Relaxed structures from a DFT study of an N vacancy in a stack of monoclinic HfO2(001) between TiN(111) electrodes

They can include metastable forms and reference structures, such as a clean host or a free molecule. Learned potentials proposed many of the starting structures, and made any amorphous part.

A periodic cell (Hf72N59O144Ti80, net moment 0.4 μB), relaxed in r2SCAN:
355
Lattice="15.3412 0 0 0 10.3626 0 -0.6477 1.15 25.4566" pbc="T T T"
Ti 14.09 2.781 0.005
Ti 6.422 5.373 -0.001
Ti 4.856 7.96 0.018
Ti 9.408 0.087 0.136
Ti 0.276 0.226 0.082
Ti 6.434 0.176 0.077
Ti 1.735 2.729 0.116
Ti 4.873 2.699 0.057
Ti 7.94 2.776 0.091
Ti 9.401 5.33 0.108
Ti 0.231 5.411 0.108
Ti 1.73 7.939 0.124
Ti 7.894 7.953 0.069
N 1.848 1.003 1.142
N 11.022 1.019 1.133
N 14.066 1.053 1.138
N 3.332 3.599 1.137
N 6.388 3.631 1.141
N 12.543 3.648 1.125
N 1.825 6.185 1.11
N 4.844 6.194 1.124
N 11.012 6.201 1.105
N 14.028 6.242 1.136
N 0.223 8.808 1.142
N 12.516 8.832 1.1
N 4.847 1.005 1.156
N 7.928 1.028 1.226
N 0.248 3.615 1.153
N 9.489 3.599 1.171
N 7.922 6.206 1.175
N 9.467 8.746 1.183
N 3.327 8.781 1.152
N 6.401 8.774 1.174
Ti 3.332 1.842 2.328
Ti 12.545 1.876 2.283
Ti 1.801 4.485 2.344
Ti 4.857 4.465 2.299
Ti 11.028 4.483 2.321
Ti 14.053 4.482 2.317
Ti 3.324 7.038 2.308
Ti 9.458 7.08 2.344
Ti 12.536 7.064 2.277
Ti 4.863 9.647 2.337
Ti 1.813 9.652 2.343
Ti 11.006 9.662 2.342
Ti 14.038 9.655 2.308
Ti 0.264 1.881 2.39
Ti 6.411 1.893 2.38
Ti 9.444 1.909 2.371
Ti 7.912 4.479 2.367
Ti 6.403 7.035 2.362
Ti 0.243 7.082 2.395
Ti 7.934 9.641 2.39
N 12.527 0.171 3.564
N 1.792 2.73 3.599
N 4.852 2.738 3.585
N 7.937 2.754 3.614
N 11.01 2.759 3.583
N 14.056 2.757 3.57
N 0.254 5.349 3.598
N 3.328 5.324 3.58
N 6.391 5.331 3.589
N 9.468 5.335 3.599
N 12.517 5.358 3.559
N 1.787 7.907 3.59
N 4.855 7.912 3.579
N 7.934 7.917 3.612
N 11.003 7.934 3.584
N 14.042 7.94 3.555
N 0.254 10.514 3.585
N 3.32 10.502 3.588
N 6.392 10.514 3.598
N 9.479 10.519 3.608
Ti 14.011 6.19 4.729
Ti 0.255 8.831 4.745
Ti 1.775 0.991 4.85
Ti 4.843 0.988 4.824
Ti 7.926 1.028 4.832
Ti 11.004 1.045 4.848
Ti 14.065 1.034 4.813
Ti 3.309 3.579 4.816
Ti 6.403 3.6 4.822
Ti 12.533 3.609 4.83
Ti 0.259 3.656 4.818
Ti 1.853 6.15 4.779
Ti 4.835 6.172 4.814
Ti 7.933 6.216 4.833
Ti 10.991 6.228 4.844
Ti 3.285 8.753 4.821
Ti 6.398 8.784 4.832
Ti 12.549 8.785 4.825
Ti 9.453 3.611 4.864
Ti 9.458 8.793 4.873
N 0.26 1.839 6.032
N 3.323 1.843 6.03
N 6.393 1.858 6.016
N 9.485 1.888 6.021
N 12.498 1.924 6.041
N 1.782 4.441 6.027
N 4.84 4.488 6
N 7.91 4.464 6.048
N 11.008 4.494 6.029
N 14.092 4.472 5.99
N 3.324 7.024 6.016
N 6.387 7.036 6.016
N 9.484 7.068 6.024
N 12.493 7.11 6.036
N 1.802 9.599 6.027
N 14.071 9.642 6
N 4.836 9.662 5.993
N 11.008 9.67 6.031
N 7.913 9.642 6.053
Ti 1.783 2.709 7.137
Ti 14.081 2.704 7.094
Ti 4.894 2.77 7.067
Ti 6.396 5.289 7.126
Ti 9.448 5.371 7.125
Ti 12.642 5.374 7.056
Ti 4.873 7.944 7.061
Ti 14.092 7.885 7.117
Ti 0.252 10.367 7.144
Ti 6.395 10.469 7.124
Ti 12.604 10.541 7.079
Ti 9.448 10.557 7.13
Ti 7.927 2.69 7.198
Ti 0.229 5.193 7.227
Ti 3.314 5.294 7.178
Ti 1.784 7.859 7.169
Ti 7.925 7.87 7.198
Ti 3.345 10.465 7.181
Ti 11.004 2.841 7.267
Ti 10.999 8.018 7.266
O 13.945 1.071 8.432
O 3.35 3.424 8.394
O 3.349 8.619 8.383
O 6.27 8.723 8.449
O 7.928 0.887 8.55
O 6.271 3.535 8.454
O 7.912 6.066 8.548
O 13.879 6.207 8.465
O 0.414 3.507 8.553
O 0.426 8.75 8.56
O 11.216 2.889 9.282
O 11.201 8.043 9.29
Hf 4.22 1.755 9.638
Hf 4.229 6.944 9.638
Hf 9.54 1.877 9.683
Hf 9.514 7.052 9.683
Hf 2.161 4.509 9.82
Hf 15.01 7.245 9.832
Hf 2.148 9.676 9.812
Hf 15.003 2.054 9.873
Hf 7.286 4.513 9.94
Hf 12.259 4.502 9.866
Hf 12.245 9.632 9.876
Hf 7.29 9.697 9.939
O 5.596 0.486 10.312
O 5.593 5.663 10.315
O 10.643 5.55 10.404
O 0.555 5.565 10.441
O 10.654 10.733 10.412
O 0.572 10.76 10.471
O 13.78 3.403 10.823
O 13.784 8.575 10.837
O 8.743 3.335 10.94
O 8.742 8.517 10.944
O 3.545 3.302 10.976
O 3.544 8.484 10.97
O 3.157 0.702 11.182
O 8.294 0.766 11.234
O 13.502 0.831 11.2
O 3.156 5.884 11.185
O 8.289 5.947 11.237
O 13.486 6.002 11.211
O 0.992 3.2 11.396
O 0.995 8.384 11.393
O 6.313 3.544 11.596
O 6.311 8.724 11.593
O 11.485 3.655 11.847
O 11.483 8.829 11.855
Hf 4.73 4.772 12.133
Hf 14.916 4.774 12.131
Hf 4.728 9.954 12.13
Hf 14.917 9.95 12.136
Hf 9.846 4.804 12.216
Hf 9.845 9.987 12.217
Hf 2.432 2.198 12.547
Hf 2.43 7.383 12.546
Hf 7.571 2.226 12.569
Hf 12.679 2.222 12.558
Hf 7.569 7.41 12.574
Hf 12.684 7.398 12.566
O 5.957 0.999 12.941
O 5.958 6.18 12.944
O 0.883 0.889 13.003
O 11.039 1.077 12.955
O 0.881 6.073 12.995
O 11.039 6.255 12.959
O 4.025 3.311 13.522
O 14.266 3.272 13.491
O 4.024 8.494 13.521
O 14.269 8.453 13.504
O 9.141 3.306 13.567
O 9.141 8.487 13.575
O 3.582 0.673 13.78
O 8.687 0.668 13.822
O 13.82 5.805 13.818
O 3.583 5.855 13.785
O 8.688 5.852 13.827
O 13.817 10.984 13.813
O 1.612 3.026 14.278
O 6.75 2.999 14.347
O 1.612 8.206 14.28
O 6.749 8.18 14.352
O 11.961 2.877 14.49
O 11.962 8.055 14.495
Hf 0.009 1.744 14.762
Hf 5.13 1.77 14.762
Hf 10.254 1.767 14.803
Hf 0.008 6.929 14.768
Hf 10.255 6.947 14.808
Hf 5.129 6.952 14.767
Hf 2.895 4.372 15.175
Hf 8.018 4.37 15.205
Hf 13.14 4.353 15.217
Hf 8.02 9.55 15.209
Hf 13.141 9.532 15.22
Hf 2.895 9.554 15.177
O 11.44 5.459 15.531
O 11.44 10.637 15.523
O 1.276 5.58 15.583
O 6.372 5.562 15.571
O 6.372 10.737 15.566
O 1.271 10.75 15.582
O 14.709 3.247 16.146
O 4.457 3.257 16.136
O 4.456 8.437 16.138
O 9.586 3.259 16.177
O 9.591 8.437 16.19
O 14.713 8.427 16.162
O 4.008 5.9 16.423
O 9.115 5.908 16.434
O 14.241 5.912 16.438
O 4.007 11.082 16.406
O 9.115 11.088 16.415
O 14.243 11.088 16.431
O 2.105 3.618 16.988
O 7.204 3.599 16.997
O 2.11 8.797 17.002
O 7.215 8.781 17.015
O 12.409 3.709 17.129
O 12.409 8.889 17.13
Hf 0.466 4.812 17.407
Hf 5.568 4.793 17.398
Hf 10.688 4.801 17.413
Hf 0.462 9.985 17.412
Hf 5.563 9.969 17.391
Hf 10.681 9.97 17.402
Hf 3.33 2.207 17.805
Hf 8.455 2.207 17.816
Hf 13.596 2.208 17.835
Hf 3.329 7.383 17.822
Hf 8.463 7.388 17.84
Hf 13.589 7.393 17.855
O 11.866 1.119 18.101
O 11.861 6.319 18.116
O 1.679 1.045 18.173
O 6.823 0.982 18.217
O 1.688 6.214 18.199
O 6.824 6.173 18.227
O -0.191 3.332 18.775
O 4.893 3.315 18.762
O 10.013 3.306 18.778
O -0.19 8.512 18.809
O 4.894 8.494 18.766
O 10.017 8.5 18.807
O 9.553 5.84 19.039
O 4.447 11.037 19.026
O 9.534 11.009 19.005
O 4.453 5.858 19.064
O 14.682 5.857 19.061
O 14.677 11.024 19.061
O 2.544 2.946 19.636
O 7.629 2.974 19.604
O 2.542 8.116 19.66
O 7.644 8.142 19.654
O 12.877 2.817 19.758
O 12.859 8.022 19.785
Hf 11.151 1.72 19.99
Hf 6.017 1.756 20.017
Hf 6.033 6.928 20.041
Hf 11.138 6.925 20.03
Hf 0.888 1.781 20.054
Hf 0.88 6.964 20.078
Hf 8.907 4.35 20.436
Hf 3.728 4.379 20.43
Hf 14.024 4.373 20.446
Hf 3.736 9.564 20.412
Hf 8.883 9.581 20.444
Hf 14.029 9.557 20.484
O 12.316 5.454 20.675
O 12.318 10.608 20.708
O 2.106 5.559 20.821
O 2.113 10.732 20.783
O 7.289 5.58 20.949
O 7.251 10.759 20.961
O 10.55 3.289 21.321
O 0.211 3.228 21.418
O 5.296 3.225 21.372
O 5.319 8.417 21.371
O 10.462 8.458 21.407
O 0.197 8.397 21.486
O 9.949 11.065 21.55
O 4.877 11.053 21.638
O 4.916 5.834 21.715
O -0.267 5.858 21.715
O 9.951 5.875 21.656
O -0.263 11.044 21.694
O 8.098 3.461 22.163
O 2.936 3.659 22.238
O 8.004 8.705 22.291
O 2.991 8.875 22.266
O 13.271 3.841 22.373
O 13.279 9.065 22.506
Hf 6.436 4.59 22.617
Hf 1.274 4.748 22.723
Hf 11.527 4.771 22.682
Hf 1.319 9.946 22.74
Hf 6.327 9.853 22.652
Hf 11.455 9.933 22.698
Hf 14.049 2.042 22.862
Hf 4.034 2.14 22.942
Hf 9.673 2.297 22.941
Hf 4.104 7.323 22.929
Hf 14.074 7.255 22.917
Hf 9.409 7.45 22.939
O 12.113 1.476 23.103
O 12.161 6.622 23.167
O 2.26 1.258 23.332
O 2.478 6.274 23.326
O 5.667 3.121 24.069
O 5.716 8.307 24.088
O -0.115 3.077 24.19
O 7.349 5.629 24.154
O 4.517 10.801 24.242
O 7.248 10.785 24.235
O 10.12 10.933 24.234
O 8.713 2.964 24.541
Ti 11.931 1.313 25.248
Ti 2.649 6.411 25.334
Ti 11.908 6.501 25.268
Ti 2.674 1.207 25.358
Ti 10.377 3.897 25.418
Ti 10.334 9.107 25.412
Ti 13.429 9.133 25.407
